Relaxed surfaces of WNiO4 (P-421m)

Miller indices refer to the conventional cell with roughly a = 4.6 Å, c = 6.2 Å. A slab's termination, or an adsorbate's site, needn't be the most stable one. Unless it was free, the lattice is the bulk crystal's, which may come from another functional.

A (110) slab with OH added as an adsorbate (HNi12O49W12, net moment 1 μB), relaxed in r2SCAN+U with the first 24 atoms held:
74
Lattice="6.5307 0 0 0 12.1574 0 0 0 23.9814" pbc="T T F"
O 1.63 3.886 6.064
O 1.63 9.964 6.065
O 1.629 0.647 6.297
O 1.629 6.726 6.296
W 1.632 5.198 7.218
W 1.631 11.277 7.219
O 3.657 2.096 7.312
O 6.134 2.096 7.315
O 3.667 5.398 7.276
O 6.123 5.398 7.277
O 3.658 8.173 7.309
O 6.136 8.176 7.318
O 3.668 11.477 7.274
O 6.124 11.477 7.279
Ni 4.895 3.766 7.438
Ni 4.896 9.844 7.439
Ni 1.63 2.26 7.453
Ni 1.632 8.338 7.453
W 4.896 0.796 7.656
W 4.898 6.875 7.656
O 1.63 3.999 8.707
O 1.633 10.078 8.708
O 1.631 0.654 8.898
O 1.631 6.734 8.897
O 4.897 0.721 9.441
O 4.896 3.88 9.396
O 4.895 6.808 9.443
O 4.899 9.962 9.417
W 1.634 1.01 10.739
O 0.328 2.267 10.748
O 2.933 2.274 10.732
Ni 4.896 2.286 10.732
Ni 1.632 3.963 10.739
W 4.894 5.077 10.735
O 0.189 5.486 10.736
O 3.069 5.486 10.735
W 1.628 7.093 10.737
O 2.934 8.348 10.744
O 0.324 8.351 10.745
Ni 1.632 10.041 10.744
O 3.07 11.564 10.742
Ni 4.894 8.372 10.752
W 4.896 11.151 10.767
O 0.19 11.566 10.758
O 4.882 0.738 12.026
O 4.89 6.793 12.028
O 4.895 3.885 12.076
O 4.885 9.974 12.12
O 1.657 0.659 12.591
O 1.625 6.731 12.582
O 1.637 4.007 12.775
O 1.648 10.08 12.776
W 4.913 0.813 13.815
W 4.854 6.869 13.813
Ni 1.643 2.279 14.031
Ni 4.897 3.769 14.044
Ni 1.622 8.348 14.005
O 6.143 2.127 14.148
O 3.637 8.158 14.114
O 6.146 8.168 14.135
Ni 4.955 9.849 14.141
O 6.169 11.548 14.141
O 3.669 2.118 14.174
O 3.664 5.4 14.198
O 6.125 5.401 14.205
W 1.67 11.314 14.248
O 3.681 11.503 14.213
W 1.597 5.209 14.258
O 1.639 0.669 15.191
O 1.636 6.748 15.169
O 1.633 3.905 15.421
O 1.554 9.991 15.406
O 5.252 9.528 16.017
H 6.204 9.682 16.201

A (110) slab with OH added as an adsorbate (HNi12O49W12, net moment 1 μB), relaxed in r2SCAN+U with the first 24 atoms held:
74
Lattice="6.5307 0 0 0 12.1574 0 0 0 23.9814" pbc="T T F"
O 1.63 3.886 6.064
O 1.63 9.964 6.065
O 1.629 0.647 6.297
O 1.629 6.726 6.296
W 1.632 5.198 7.218
W 1.631 11.277 7.219
O 3.657 2.096 7.312
O 6.134 2.096 7.315
O 3.667 5.398 7.276
O 6.123 5.398 7.277
O 3.658 8.173 7.309
O 6.136 8.176 7.318
O 3.668 11.477 7.274
O 6.124 11.477 7.279
Ni 4.895 3.766 7.438
Ni 4.896 9.844 7.439
Ni 1.63 2.26 7.453
Ni 1.632 8.338 7.453
W 4.896 0.796 7.656
W 4.898 6.875 7.656
O 1.63 3.999 8.707
O 1.633 10.078 8.708
O 1.631 0.654 8.898
O 1.631 6.734 8.897
O 4.897 0.719 9.441
O 4.898 3.882 9.395
O 4.896 6.808 9.442
O 4.899 9.961 9.419
W 1.633 1.011 10.738
O 0.328 2.267 10.742
O 2.933 2.272 10.732
Ni 4.895 2.288 10.728
Ni 1.63 3.962 10.74
W 4.895 5.077 10.737
O 0.191 5.485 10.739
O 3.068 5.481 10.731
W 1.632 7.09 10.74
O 2.935 8.35 10.743
Ni 1.634 10.042 10.743
O 3.071 11.565 10.746
O 0.327 8.349 10.752
Ni 4.896 8.369 10.753
W 4.895 11.149 10.77
O 0.19 11.565 10.759
O 4.884 0.74 12.025
O 4.884 6.791 12.022
O 4.894 3.882 12.073
O 4.885 9.974 12.125
O 1.647 0.664 12.593
O 1.643 6.725 12.583
O 1.636 3.995 12.774
O 1.653 10.092 12.778
W 4.904 0.822 13.813
W 4.88 6.872 13.811
Ni 1.636 2.283 14.024
Ni 4.897 3.775 14.042
Ni 1.642 8.339 14.015
O 6.139 2.128 14.149
O 6.177 8.12 14.105
O 3.657 8.164 14.142
O 3.662 2.123 14.167
O 3.67 5.393 14.2
O 6.129 5.388 14.2
Ni 4.927 9.869 14.164
W 1.657 11.317 14.243
O 3.669 11.514 14.218
O 6.159 11.552 14.151
W 1.617 5.204 14.262
O 1.632 0.68 15.183
O 1.642 6.732 15.184
O 1.634 3.891 15.417
O 1.533 9.999 15.411
O 5.31 9.539 16.018
H 6.261 9.757 16.147

A (110) slab with OH added as an adsorbate (HNi12O49W12, net moment 1 μB), relaxed in r2SCAN+U with the first 24 atoms held:
74
Lattice="6.5307 0 0 0 12.1574 0 0 0 23.9814" pbc="T T F"
O 1.63 3.886 6.064
O 1.63 9.964 6.065
O 1.629 0.647 6.297
O 1.629 6.726 6.296
W 1.632 5.198 7.218
W 1.631 11.277 7.219
O 3.657 2.096 7.312
O 6.134 2.096 7.315
O 3.667 5.398 7.276
O 6.123 5.398 7.277
O 3.658 8.173 7.309
O 6.136 8.176 7.318
O 3.668 11.477 7.274
O 6.124 11.477 7.279
Ni 4.895 3.766 7.438
Ni 4.896 9.844 7.439
Ni 1.63 2.26 7.453
Ni 1.632 8.338 7.453
W 4.896 0.796 7.656
W 4.898 6.875 7.656
O 1.63 3.999 8.707
O 1.633 10.078 8.708
O 1.631 0.654 8.898
O 1.631 6.734 8.897
O 4.9 0.721 9.441
O 4.904 3.885 9.398
O 4.899 6.808 9.441
O 4.904 9.966 9.42
W 1.636 1.005 10.738
O 2.934 2.269 10.736
Ni 4.898 2.289 10.729
Ni 1.631 3.963 10.738
W 4.897 5.081 10.742
O 0.195 5.489 10.746
O 3.068 5.481 10.729
W 1.636 7.094 10.732
O 0.329 8.348 10.748
O 2.938 8.352 10.728
Ni 4.899 8.373 10.75
Ni 1.637 10.038 10.747
O 3.069 11.558 10.746
O 0.332 2.262 10.753
W 4.899 11.149 10.776
O 0.198 11.559 10.765
O 4.886 0.742 12.021
O 4.881 6.794 12.016
O 4.894 3.885 12.076
O 4.887 9.975 12.125
O 1.657 0.647 12.597
O 1.657 6.745 12.583
O 1.639 4.015 12.781
O 1.662 10.046 12.782
W 4.913 0.825 13.812
W 4.902 6.889 13.806
Ni 1.645 2.288 14.044
Ni 1.651 8.355 13.985
O 6.149 2.138 14.148
Ni 4.906 3.785 14.051
O 6.184 8.147 14.07
O 3.66 8.166 14.136
O 6.173 11.564 14.137
O 3.671 2.133 14.171
W 1.641 5.221 14.249
O 3.673 5.403 14.204
O 6.137 5.407 14.199
Ni 4.941 9.865 14.183
W 1.666 11.339 14.248
O 3.671 11.537 14.202
O 1.639 6.789 15.141
O 1.635 0.673 15.215
O 1.637 3.931 15.426
O 1.577 9.982 15.368
O 5.139 9.684 16.087
H 6.089 9.759 16.296

A (110) slab with OH added as an adsorbate (HNi12O49W12, net moment 1 μB), relaxed in r2SCAN+U with the first 24 atoms held:
74
Lattice="6.5307 0 0 0 12.1574 0 0 0 23.9814" pbc="T T F"
O 1.63 3.886 6.064
O 1.63 9.964 6.065
O 1.629 0.647 6.297
O 1.629 6.726 6.296
W 1.632 5.198 7.218
W 1.631 11.277 7.219
O 3.657 2.096 7.312
O 6.134 2.096 7.315
O 3.667 5.398 7.276
O 6.123 5.398 7.277
O 3.658 8.173 7.309
O 6.136 8.176 7.318
O 3.668 11.477 7.274
O 6.124 11.477 7.279
Ni 4.895 3.766 7.438
Ni 4.896 9.844 7.439
Ni 1.63 2.26 7.453
Ni 1.632 8.338 7.453
W 4.896 0.796 7.656
W 4.898 6.875 7.656
O 1.63 3.999 8.707
O 1.633 10.078 8.708
O 1.631 0.654 8.898
O 1.631 6.734 8.897
O 4.899 0.72 9.44
O 4.903 3.884 9.395
O 4.898 6.809 9.442
O 4.902 9.962 9.421
W 1.636 1.013 10.734
O 0.33 2.268 10.741
O 2.935 2.274 10.726
Ni 4.898 2.289 10.726
Ni 1.633 3.962 10.738
W 4.897 5.078 10.739
O 0.195 5.483 10.743
O 3.067 5.476 10.727
W 1.635 7.089 10.739
O 2.936 8.35 10.741
Ni 1.636 10.043 10.744
O 3.073 11.566 10.746
O 0.33 8.347 10.759
Ni 4.898 8.37 10.754
W 4.898 11.148 10.774
O 0.193 11.567 10.763
O 4.885 0.741 12.023
O 4.878 6.791 12.017
O 4.895 3.881 12.072
O 4.886 9.976 12.13
O 1.658 0.674 12.592
O 1.655 6.717 12.583
O 1.643 3.977 12.775
O 1.661 10.097 12.782
W 4.914 0.825 13.811
W 4.893 6.883 13.808
Ni 1.647 2.287 14.01
Ni 4.904 3.784 14.042
Ni 1.65 8.344 14.013
O 6.148 2.137 14.142
O 6.187 8.125 14.077
O 3.663 8.167 14.148
O 6.169 11.56 14.146
O 3.671 2.131 14.166
O 3.674 5.395 14.199
O 6.137 5.393 14.194
Ni 4.938 9.872 14.188
W 1.667 11.323 14.243
O 3.676 11.525 14.219
W 1.63 5.215 14.259
O 1.638 0.706 15.168
O 1.643 6.734 15.188
O 1.639 3.888 15.402
O 1.551 10.016 15.414
O 5.227 9.636 16.052
H 6.18 9.794 16.219

A (110) slab with OH added as an adsorbate (HNi12O49W12, net moment 1 μB), relaxed in r2SCAN+U with the first 24 atoms held:
74
Lattice="6.5307 0 0 0 12.1574 0 0 0 23.9814" pbc="T T F"
O 1.63 3.886 6.064
O 1.63 9.964 6.065
O 1.629 0.647 6.297
O 1.629 6.726 6.296
W 1.632 5.198 7.218
W 1.631 11.277 7.219
O 3.657 2.096 7.312
O 6.134 2.096 7.315
O 3.667 5.398 7.276
O 6.123 5.398 7.277
O 3.658 8.173 7.309
O 6.136 8.176 7.318
O 3.668 11.477 7.274
O 6.124 11.477 7.279
Ni 4.895 3.766 7.438
Ni 4.896 9.844 7.439
Ni 1.63 2.26 7.453
Ni 1.632 8.338 7.453
W 4.896 0.796 7.656
W 4.898 6.875 7.656
O 1.63 3.999 8.707
O 1.633 10.078 8.708
O 1.631 0.654 8.898
O 1.631 6.734 8.897
O 4.899 0.721 9.439
O 4.903 3.889 9.395
O 4.898 6.81 9.443
O 4.903 9.965 9.423
W 1.635 1.017 10.73
O 0.329 2.271 10.734
O 2.935 2.277 10.719
Ni 4.897 2.291 10.722
Ni 1.631 3.958 10.739
W 4.897 5.081 10.74
O 0.198 5.482 10.745
O 3.066 5.475 10.73
W 1.636 7.084 10.74
O 2.935 8.346 10.746
Ni 1.637 10.045 10.742
O 3.071 11.568 10.748
O 0.332 8.343 10.763
Ni 4.899 8.373 10.755
W 4.898 11.149 10.78
O 0.194 11.568 10.765
O 4.885 0.747 12.018
O 4.883 6.794 12.016
O 4.895 3.883 12.071
O 4.887 9.978 12.133
O 1.654 0.689 12.59
O 1.654 6.708 12.589
O 1.639 3.959 12.779
O 1.662 10.107 12.782
W 4.908 0.829 13.807
W 4.907 6.892 13.808
Ni 1.642 2.292 13.996
Ni 4.905 3.79 14.043
Ni 1.653 8.354 14.029
O 6.144 2.148 14.135
O 6.186 8.142 14.083
O 3.66 8.159 14.148
O 6.17 11.572 14.136
O 3.67 2.147 14.153
O 3.673 5.4 14.198
O 6.138 5.402 14.193
Ni 4.936 9.873 14.208
W 1.66 11.333 14.237
O 3.667 11.548 14.2
W 1.643 5.228 14.257
O 1.636 0.734 15.149
O 1.637 6.735 15.201
O 1.638 3.886 15.385
O 1.572 10.031 15.409
O 5.087 9.79 16.086
H 6.033 9.788 16.316

A (110) slab with O added as an adsorbate (Ni12O49W12, net moment 2 μB), relaxed in r2SCAN+U with the first 24 atoms held:
73
Lattice="6.5307 0 0 0 12.1574 0 0 0 23.9814" pbc="T T F"
O 1.63 3.886 6.064
O 1.63 9.964 6.065
O 1.629 0.647 6.297
O 1.629 6.726 6.296
W 1.632 5.198 7.218
W 1.631 11.277 7.219
O 3.657 2.096 7.312
O 6.134 2.096 7.315
O 3.667 5.398 7.276
O 6.123 5.398 7.277
O 3.658 8.173 7.309
O 6.136 8.176 7.318
O 3.668 11.477 7.274
O 6.124 11.477 7.279
Ni 4.895 3.766 7.438
Ni 4.896 9.844 7.439
Ni 1.63 2.26 7.453
Ni 1.632 8.338 7.453
W 4.896 0.796 7.656
W 4.898 6.875 7.656
O 1.63 3.999 8.707
O 1.633 10.078 8.708
O 1.631 0.654 8.898
O 1.631 6.734 8.897
O 4.897 0.718 9.443
O 4.899 3.886 9.396
O 4.897 6.808 9.442
O 4.899 9.963 9.421
W 1.634 1.019 10.735
O 0.328 2.274 10.735
O 2.936 2.277 10.727
Ni 4.898 2.291 10.729
Ni 1.632 3.964 10.739
W 4.897 5.081 10.741
O 0.195 5.482 10.739
O 3.068 5.481 10.734
W 1.633 7.089 10.74
O 2.935 8.35 10.746
Ni 1.632 10.043 10.74
O 0.329 8.349 10.751
Ni 4.897 8.37 10.754
W 4.897 11.151 10.77
O 0.189 11.569 10.757
O 3.073 11.567 10.751
O 4.893 0.745 12.03
O 4.895 6.793 12.02
O 4.895 3.882 12.074
O 4.896 9.972 12.131
O 1.638 0.676 12.584
O 1.637 6.717 12.582
O 1.637 3.98 12.777
O 1.636 10.094 12.775
W 4.901 0.831 13.817
W 4.899 6.891 13.811
Ni 1.637 2.278 14.013
Ni 4.902 3.79 14.044
Ni 1.635 8.343 14.022
O 6.144 2.13 14.149
O 3.644 8.163 14.118
O 6.157 8.162 14.113
Ni 4.903 9.89 14.143
O 3.661 2.129 14.163
O 3.672 5.4 14.203
O 6.131 5.4 14.196
W 1.638 11.302 14.249
O 3.662 11.525 14.179
O 6.142 11.528 14.171
W 1.635 5.211 14.263
O 1.634 0.691 15.161
O 1.634 6.734 15.188
O 1.634 3.887 15.407
O 1.634 9.997 15.41
O 4.912 9.958 15.991

A (110) slab with O added as an adsorbate (Ni12O49W12), relaxed in r2SCAN+U with the first 24 atoms held:
73
Lattice="6.5307 0 0 0 12.1574 0 0 0 23.9814" pbc="T T F"
O 1.63 3.886 6.064
O 1.63 9.964 6.065
O 1.629 0.647 6.297
O 1.629 6.726 6.296
W 1.632 5.198 7.218
W 1.631 11.277 7.219
O 3.657 2.096 7.312
O 6.134 2.096 7.315
O 3.667 5.398 7.276
O 6.123 5.398 7.277
O 3.658 8.173 7.309
O 6.136 8.176 7.318
O 3.668 11.477 7.274
O 6.124 11.477 7.279
Ni 4.895 3.766 7.438
Ni 4.896 9.844 7.439
Ni 1.63 2.26 7.453
Ni 1.632 8.338 7.453
W 4.896 0.796 7.656
W 4.898 6.875 7.656
O 1.63 3.999 8.707
O 1.633 10.078 8.708
O 1.631 0.654 8.898
O 1.631 6.734 8.897
O 4.9 0.723 9.443
O 4.905 3.915 9.414
O 4.899 6.807 9.445
O 4.902 9.941 9.404
W 1.637 1.012 10.738
O 0.336 2.272 10.75
O 2.944 2.262 10.721
Ni 4.903 2.296 10.724
Ni 1.652 3.961 10.723
O 3.065 5.491 10.73
W 1.635 7.086 10.738
O 2.934 8.351 10.749
Ni 1.627 10.038 10.736
W 4.901 11.151 10.722
O 0.193 11.571 10.734
O 3.077 11.558 10.733
W 4.893 5.097 10.781
O 0.193 5.487 10.766
O 0.322 8.338 10.76
Ni 4.894 8.328 10.789
O 4.891 0.728 12.031
O 4.867 3.852 12.076
O 4.864 6.754 12.121
O 4.918 9.967 12.073
O 1.651 0.651 12.588
O 1.65 6.716 12.58
O 1.728 3.971 12.755
O 1.612 10.088 12.765
W 4.912 0.797 13.813
W 4.875 7.001 13.946
Ni 1.656 2.248 14.029
Ni 4.927 3.699 14.028
O 6.102 5.337 14.026
Ni 1.641 8.347 13.983
O 3.634 8.315 14.038
Ni 4.899 9.916 14.02
O 6.167 2.082 14.132
O 3.677 2.079 14.208
W 1.443 5.16 14.212
O 3.633 5.24 14.247
O 6.159 8.214 14.225
O 3.669 11.488 14.199
O 6.133 11.49 14.217
W 1.644 11.283 14.258
O 1.625 6.697 15.103
O 1.637 0.644 15.195
O 1.528 3.866 15.393
O 4.123 5.998 15.414
O 1.644 9.959 15.401

A (110) slab with O added as an adsorbate (Ni12O49W12, net moment 1.1 μB), relaxed in r2SCAN+U with the first 24 atoms held:
73
Lattice="6.5307 0 0 0 12.1574 0 0 0 23.9814" pbc="T T F"
O 1.63 3.886 6.064
O 1.63 9.964 6.065
O 1.629 0.647 6.297
O 1.629 6.726 6.296
W 1.632 5.198 7.218
W 1.631 11.277 7.219
O 3.657 2.096 7.312
O 6.134 2.096 7.315
O 3.667 5.398 7.276
O 6.123 5.398 7.277
O 3.658 8.173 7.309
O 6.136 8.176 7.318
O 3.668 11.477 7.274
O 6.124 11.477 7.279
Ni 4.895 3.766 7.438
Ni 4.896 9.844 7.439
Ni 1.63 2.26 7.453
Ni 1.632 8.338 7.453
W 4.896 0.796 7.656
W 4.898 6.875 7.656
O 1.63 3.999 8.707
O 1.633 10.078 8.708
O 1.631 0.654 8.898
O 1.631 6.734 8.897
O 4.893 0.72 9.44
O 4.893 3.89 9.396
O 4.893 6.81 9.443
O 4.893 9.966 9.422
W 1.63 1.019 10.729
O 0.325 2.275 10.722
O 2.933 2.276 10.726
Ni 4.895 2.292 10.724
Ni 1.628 3.957 10.739
W 4.894 5.082 10.741
O 0.194 5.478 10.736
O 3.063 5.478 10.74
W 1.629 7.083 10.741
Ni 1.63 10.044 10.743
O 0.328 8.345 10.754
O 2.931 8.344 10.757
Ni 4.895 8.373 10.755
W 4.894 11.152 10.777
O 0.191 11.568 10.755
O 3.067 11.57 10.758
O 4.896 0.746 12.017
O 4.896 6.796 12.02
O 4.896 3.884 12.072
O 4.895 9.977 12.13
O 1.627 0.697 12.589
O 1.626 6.702 12.59
O 1.624 3.949 12.78
O 1.63 10.111 12.781
W 4.892 0.829 13.807
W 4.896 6.892 13.811
Ni 1.626 2.289 13.992
Ni 4.892 3.79 14.045
Ni 1.629 8.358 14.046
O 3.654 2.149 14.136
O 6.129 2.147 14.146
O 3.63 8.15 14.123
O 6.156 8.154 14.123
O 3.658 5.401 14.192
O 6.125 5.402 14.199
Ni 4.893 9.873 14.188
W 1.626 11.33 14.239
O 3.643 11.56 14.169
O 6.145 11.56 14.167
W 1.629 5.229 14.258
O 1.628 0.74 15.144
O 1.626 6.731 15.206
O 1.629 3.881 15.378
O 1.628 10.028 15.404
O 4.893 9.818 16.079

A (110) slab with O2H added as an adsorbate (HNi12O50W12, net moment 1 μB), relaxed in r2SCAN+U with the first 24 atoms held:
75
Lattice="6.5307 0 0 0 12.1574 0 0 0 23.9814" pbc="T T F"
O 1.63 3.886 6.064
O 1.63 9.964 6.065
O 1.629 0.647 6.297
O 1.629 6.726 6.296
W 1.632 5.198 7.218
W 1.631 11.277 7.219
O 3.657 2.096 7.312
O 6.134 2.096 7.315
O 3.667 5.398 7.276
O 6.123 5.398 7.277
O 3.658 8.173 7.309
O 6.136 8.176 7.318
O 3.668 11.477 7.274
O 6.124 11.477 7.279
Ni 4.895 3.766 7.438
Ni 4.896 9.844 7.439
Ni 1.63 2.26 7.453
Ni 1.632 8.338 7.453
W 4.896 0.796 7.656
W 4.898 6.875 7.656
O 1.63 3.999 8.707
O 1.633 10.078 8.708
O 1.631 0.654 8.898
O 1.631 6.734 8.897
O 4.897 0.721 9.442
O 4.899 3.882 9.396
O 4.896 6.807 9.443
O 4.899 9.962 9.414
W 1.633 1.013 10.739
O 0.329 2.27 10.741
O 2.935 2.273 10.736
Ni 4.898 2.288 10.729
Ni 1.63 3.962 10.74
W 4.897 5.078 10.735
O 0.192 5.487 10.739
O 3.071 5.484 10.734
W 1.634 7.09 10.74
O 0.329 8.348 10.749
O 2.937 8.35 10.742
Ni 4.898 8.37 10.746
Ni 1.634 10.042 10.743
O 3.074 11.566 10.748
W 4.898 11.15 10.763
O 0.191 11.566 10.753
O 4.896 0.739 12.026
O 4.891 6.796 12.021
O 4.897 3.883 12.074
O 4.896 9.968 12.113
O 1.639 0.664 12.591
O 1.642 6.73 12.586
O 1.633 4.005 12.778
O 1.644 10.089 12.777
W 4.902 0.816 13.813
W 4.909 6.879 13.807
Ni 1.636 2.274 14.029
Ni 4.903 3.775 14.038
Ni 1.644 8.345 14.014
O 6.161 8.16 14.111
Ni 4.909 9.852 14.131
O 3.665 2.12 14.166
O 6.14 2.119 14.165
O 3.673 5.397 14.206
O 6.131 5.401 14.207
O 3.661 8.157 14.155
O 3.667 11.518 14.195
O 6.146 11.523 14.177
W 1.645 5.208 14.261
W 1.64 11.304 14.255
O 1.637 0.666 15.197
O 1.633 6.737 15.19
O 1.637 3.901 15.425
O 1.632 9.985 15.415
O 4.987 9.921 16.137
O 5.077 8.738 16.728
H 5.17 8.959 17.675

A (110) slab with O2H added as an adsorbate (HNi12O50W12, net moment 1 μB), relaxed in r2SCAN+U with the first 24 atoms held:
75
Lattice="6.5307 0 0 0 12.1574 0 0 0 23.9814" pbc="T T F"
O 1.63 3.886 6.064
O 1.63 9.964 6.065
O 1.629 0.647 6.297
O 1.629 6.726 6.296
W 1.632 5.198 7.218
W 1.631 11.277 7.219
O 3.657 2.096 7.312
O 6.134 2.096 7.315
O 3.667 5.398 7.276
O 6.123 5.398 7.277
O 3.658 8.173 7.309
O 6.136 8.176 7.318
O 3.668 11.477 7.274
O 6.124 11.477 7.279
Ni 4.895 3.766 7.438
Ni 4.896 9.844 7.439
Ni 1.63 2.26 7.453
Ni 1.632 8.338 7.453
W 4.896 0.796 7.656
W 4.898 6.875 7.656
O 1.63 3.999 8.707
O 1.633 10.078 8.708
O 1.631 0.654 8.898
O 1.631 6.734 8.897
O 4.891 0.723 9.441
O 4.89 3.881 9.399
O 4.891 6.807 9.442
O 4.89 9.963 9.416
W 1.629 1.002 10.734
O 0.328 2.262 10.743
Ni 4.895 2.286 10.732
Ni 1.626 3.962 10.742
W 4.894 5.079 10.739
O 0.189 5.483 10.73
O 3.067 5.485 10.742
W 1.627 7.091 10.738
O 2.932 8.348 10.749
O 0.324 8.35 10.738
Ni 4.893 8.37 10.749
Ni 1.628 10.039 10.735
O 0.187 11.565 10.743
O 2.93 2.261 10.751
W 4.893 11.148 10.769
O 3.068 11.566 10.753
O 4.903 0.737 12.03
O 4.902 6.798 12.023
O 4.898 3.882 12.075
O 4.897 9.973 12.119
O 1.619 0.643 12.601
O 1.614 6.731 12.582
O 1.615 4.005 12.777
O 1.611 10.096 12.762
W 4.862 0.827 13.817
W 4.897 6.884 13.812
Ni 1.609 2.302 14.028
Ni 4.893 3.786 14.044
Ni 1.62 8.34 13.996
O 3.638 2.139 14.13
O 3.627 8.147 14.126
O 6.134 8.167 14.149
O 6.118 2.113 14.187
O 3.659 5.399 14.198
O 6.118 5.402 14.207
Ni 4.85 9.858 14.17
W 1.572 11.339 14.213
O 3.643 11.545 14.172
O 6.126 11.51 14.211
W 1.63 5.215 14.264
O 1.638 0.68 15.172
O 1.624 6.745 15.182
O 1.625 3.905 15.422
O 1.743 9.991 15.383
O 4.862 9.758 16.171
H 2.935 9.783 16.258
O 3.761 9.703 16.886

A (110) slab with O2H added as an adsorbate (HNi12O50W12, net moment 1 μB), relaxed in r2SCAN+U with the first 24 atoms held:
75
Lattice="6.5307 0 0 0 12.1574 0 0 0 23.9814" pbc="T T F"
O 1.63 3.886 6.064
O 1.63 9.964 6.065
O 1.629 0.647 6.297
O 1.629 6.726 6.296
W 1.632 5.198 7.218
W 1.631 11.277 7.219
O 3.657 2.096 7.312
O 6.134 2.096 7.315
O 3.667 5.398 7.276
O 6.123 5.398 7.277
O 3.658 8.173 7.309
O 6.136 8.176 7.318
O 3.668 11.477 7.274
O 6.124 11.477 7.279
Ni 4.895 3.766 7.438
Ni 4.896 9.844 7.439
Ni 1.63 2.26 7.453
Ni 1.632 8.338 7.453
W 4.896 0.796 7.656
W 4.898 6.875 7.656
O 1.63 3.999 8.707
O 1.633 10.078 8.708
O 1.631 0.654 8.898
O 1.631 6.734 8.897
O 4.897 0.722 9.441
O 4.9 3.881 9.399
O 4.898 6.808 9.442
O 4.9 9.963 9.417
W 1.632 1.001 10.734
O 2.931 2.262 10.743
Ni 4.895 2.286 10.732
Ni 1.632 3.962 10.742
W 4.897 5.079 10.74
O 0.192 5.486 10.741
O 3.071 5.483 10.73
W 1.635 7.091 10.738
O 0.329 8.349 10.749
O 2.937 8.351 10.738
Ni 1.634 10.038 10.736
O 3.072 11.565 10.745
O 0.329 2.259 10.751
Ni 4.898 8.37 10.75
W 4.897 11.149 10.769
O 0.192 11.566 10.755
O 4.886 0.736 12.03
O 4.888 6.797 12.023
O 4.893 3.882 12.075
O 4.894 9.973 12.12
O 1.641 0.645 12.603
O 1.647 6.731 12.582
O 1.643 4.005 12.774
O 1.654 10.096 12.763
W 4.925 0.824 13.817
W 4.897 6.882 13.812
Ni 1.649 2.299 14.027
Ni 4.899 3.783 14.045
Ni 1.643 8.34 13.995
O 6.151 2.136 14.132
O 6.167 8.147 14.12
O 3.672 2.114 14.185
O 3.673 5.4 14.206
O 6.132 5.399 14.198
O 3.659 8.165 14.153
Ni 4.94 9.856 14.163
W 1.684 11.339 14.215
O 3.665 11.509 14.213
O 6.15 11.545 14.168
W 1.634 5.213 14.262
O 1.624 0.678 15.177
O 1.635 6.743 15.181
O 1.635 3.902 15.42
O 1.517 9.991 15.383
O 4.936 9.755 16.187
H 0.333 9.774 16.265
O 6.04 9.693 16.897

A (110) slab with OH added as an adsorbate (HNi12O49W12, net moment 1 μB), relaxed in r2SCAN+U with the first 24 atoms held:
74
Lattice="6.5307 0 0 0 12.1574 0 0 0 23.9814" pbc="T T F"
O 1.63 3.886 6.064
O 1.63 9.964 6.065
O 1.629 0.647 6.297
O 1.629 6.726 6.296
W 1.632 5.198 7.218
W 1.631 11.277 7.219
O 3.657 2.096 7.312
O 6.134 2.096 7.315
O 3.667 5.398 7.276
O 6.123 5.398 7.277
O 3.658 8.173 7.309
O 6.136 8.176 7.318
O 3.668 11.477 7.274
O 6.124 11.477 7.279
Ni 4.895 3.766 7.438
Ni 4.896 9.844 7.439
Ni 1.63 2.26 7.453
Ni 1.632 8.338 7.453
W 4.896 0.796 7.656
W 4.898 6.875 7.656
O 1.63 3.999 8.707
O 1.633 10.078 8.708
O 1.631 0.654 8.898
O 1.631 6.734 8.897
O 4.901 0.736 9.443
O 4.899 3.872 9.415
O 4.898 6.798 9.44
O 4.903 10.055 9.429
W 1.638 0.962 10.737
Ni 1.633 3.945 10.733
W 4.894 5.076 10.731
O 3.058 5.488 10.746
W 1.633 7.092 10.709
O 0.327 8.335 10.707
O 2.939 8.334 10.691
Ni 4.898 8.404 10.69
Ni 1.639 10.015 10.715
O 0.341 2.234 10.792
O 2.932 2.237 10.783
O 0.2 5.486 10.759
O 0.238 11.535 10.775
O 3.034 11.539 10.759
Ni 4.903 2.211 10.851
W 4.901 11.222 10.855
O 4.888 6.822 12.009
O 4.892 0.624 12.124
O 4.877 3.901 12.079
O 4.881 9.905 12.065
O 1.654 0.586 12.623
O 1.643 6.817 12.618
O 1.671 9.892 12.744
O 1.647 4.068 12.777
W 4.903 6.913 13.791
Ni 1.645 8.356 13.919
O 6.158 2.185 13.957
Ni 1.606 2.276 14.002
Ni 4.9 3.808 14.022
Ni 4.884 9.888 14.015
O 6.189 11.403 14.024
W 4.87 0.865 14.094
O 3.599 2.169 14.115
O 3.664 8.202 14.141
O 6.14 8.204 14.114
O 3.624 11.481 14.132
W 1.64 5.258 14.23
O 3.666 5.441 14.218
O 6.136 5.445 14.19
W 1.59 11.328 14.176
O 1.629 6.875 15.093
O 1.555 0.605 15.235
O 1.636 9.859 15.203
O 1.608 3.974 15.411
O 5.145 0.714 15.954
H 6.058 0.684 16.273
